Relaxed structures: LaOCl on Mo0.25W0.75Se2

In the stack, the two sheets are strained by up to about 3% to share a cell.

The stack (Cl30La30Mo6O30Se48W18), relaxed in r2SCAN+rVV10:
162
Lattice="11.7098 0 0 0 19.8863 0 0 0 26.1187" pbc="T T F"
Se 3.909 0 7.012
Se 9.753 0 7.024
Se 0.979 1.658 7.01
Se 6.839 1.656 7.017
Se 3.907 3.315 7.005
Se 9.758 3.314 7.028
Se 0.974 4.969 7.011
Se 6.839 4.973 7.018
Se 3.911 6.629 7.007
Se 9.756 6.629 7.024
Se 0.97 8.287 7.011
Se 6.839 8.285 7.019
Se 3.908 9.943 7.001
Se 9.76 9.943 7.027
Se 0.971 11.6 7.011
Se 6.839 11.602 7.019
Se 3.91 13.257 7.009
Se 9.756 13.257 7.024
Se 0.977 14.917 7.01
Se 6.839 14.913 7.018
Se 3.906 16.571 7.007
Se 9.757 16.572 7.028
Se 0.98 18.228 7.009
Se 6.839 18.23 7.016
W 2.914 8.293 8.647
W 2.916 11.592 8.649
W 5.856 0 8.663
Mo 11.707 -0.001 8.662
W 2.923 1.665 8.657
W 8.773 1.652 8.678
W 0.005 3.312 8.667
Mo 5.849 3.314 8.663
W 2.918 4.966 8.652
W 8.774 4.978 8.677
W 5.858 6.629 8.666
Mo 11.708 6.627 8.669
W 8.775 8.28 8.676
W 0.005 9.944 8.671
Mo 5.852 9.943 8.665
W 8.775 11.605 8.677
W 5.858 13.258 8.666
Mo 11.708 13.26 8.668
W 2.921 14.919 8.655
W 8.774 14.908 8.678
W 0.005 16.573 8.665
Mo 5.849 16.572 8.662
W 2.924 18.222 8.659
W 8.773 18.235 8.678
Se 3.902 0.002 10.311
Se 9.763 0.001 10.331
Se 0.99 1.652 10.306
Se 6.824 1.653 10.318
Se 3.899 3.323 10.308
Se 9.766 3.317 10.325
Se 0.988 4.963 10.315
Se 6.826 4.968 10.323
Se 3.897 6.636 10.293
Se 9.765 6.63 10.326
Se 0.986 8.285 10.32
Se 6.828 8.284 10.327
Se 3.895 9.94 10.293
Se 9.768 9.942 10.322
Se 0.986 11.605 10.317
Se 6.827 11.604 10.326
Se 3.899 13.248 10.299
Se 9.764 13.255 10.327
Se 0.989 14.923 10.31
Se 6.825 14.918 10.32
Se 3.9 16.566 10.313
Se 9.766 16.57 10.327
Se 0.99 18.231 10.304
Se 6.823 18.23 10.316
Cl 4.217 2.144 13.696
Cl 0.3 2.17 13.709
Cl 8.124 2.159 13.693
Cl 0.303 6.147 13.692
Cl 4.22 6.122 13.716
Cl 8.116 6.139 13.688
Cl 0.306 10.109 13.688
Cl 4.22 10.118 13.726
Cl 8.113 10.113 13.687
Cl 0.294 14.078 13.703
Cl 4.216 14.107 13.706
Cl 8.124 14.088 13.694
Cl 0.296 18.062 13.716
Cl 4.215 18.075 13.688
Cl 8.125 18.065 13.695
La 2.263 0.171 15.14
La 6.165 0.17 15.137
La 10.066 0.17 15.138
La 2.262 4.147 15.142
La 6.166 4.147 15.138
La 10.067 4.148 15.136
La 2.259 8.123 15.14
La 6.168 8.125 15.139
La 10.069 8.123 15.134
La 2.259 12.102 15.14
La 6.168 12.101 15.139
La 10.067 12.103 15.135
La 2.261 16.08 15.141
La 6.165 16.08 15.138
La 10.066 16.08 15.139
O 0.309 0.17 16.424
O 4.213 0.171 16.425
O 8.116 0.17 16.425
O 2.261 2.159 16.409
O 6.166 2.159 16.409
O 10.067 2.158 16.41
O 0.309 4.149 16.426
O 4.213 4.146 16.426
O 8.117 4.148 16.424
O 2.26 6.136 16.41
O 6.167 6.135 16.41
O 10.068 6.138 16.408
O 0.309 8.125 16.425
O 4.213 8.123 16.424
O 8.119 8.125 16.424
O 2.261 10.113 16.408
O 6.168 10.112 16.412
O 10.069 10.114 16.407
O 0.31 12.102 16.425
O 4.213 12.102 16.425
O 8.117 12.102 16.424
O 2.261 14.091 16.409
O 6.165 14.091 16.409
O 10.067 14.091 16.412
O 0.309 16.078 16.426
O 4.213 16.081 16.425
O 8.114 16.079 16.427
O 2.262 18.068 16.408
O 6.163 18.069 16.408
O 10.066 18.067 16.414
La 0.308 2.159 17.695
La 4.214 2.159 17.697
La 8.116 2.159 17.696
La 0.309 6.136 17.697
La 4.214 6.137 17.696
La 8.117 6.136 17.696
La 0.311 10.114 17.696
La 4.216 10.113 17.694
La 8.124 10.113 17.697
La 0.308 14.091 17.697
La 4.213 14.09 17.696
La 8.116 14.091 17.697
La 0.308 18.069 17.696
La 4.213 18.067 17.697
La 8.116 18.068 17.698
Cl 2.261 0.17 19.148
Cl 6.165 0.17 19.148
Cl 2.265 4.146 19.146
Cl 6.161 4.146 19.148
Cl 10.067 4.148 19.149
Cl 2.26 8.123 19.148
Cl 6.166 8.123 19.148
Cl 10.068 8.126 19.15
Cl 2.261 12.1 19.148
Cl 6.165 12.1 19.147
Cl 10.07 12.101 19.149
Cl 2.261 16.08 19.148
Cl 6.163 16.079 19.149
Cl 10.068 16.081 19.149
Cl 10.067 0.169 19.151
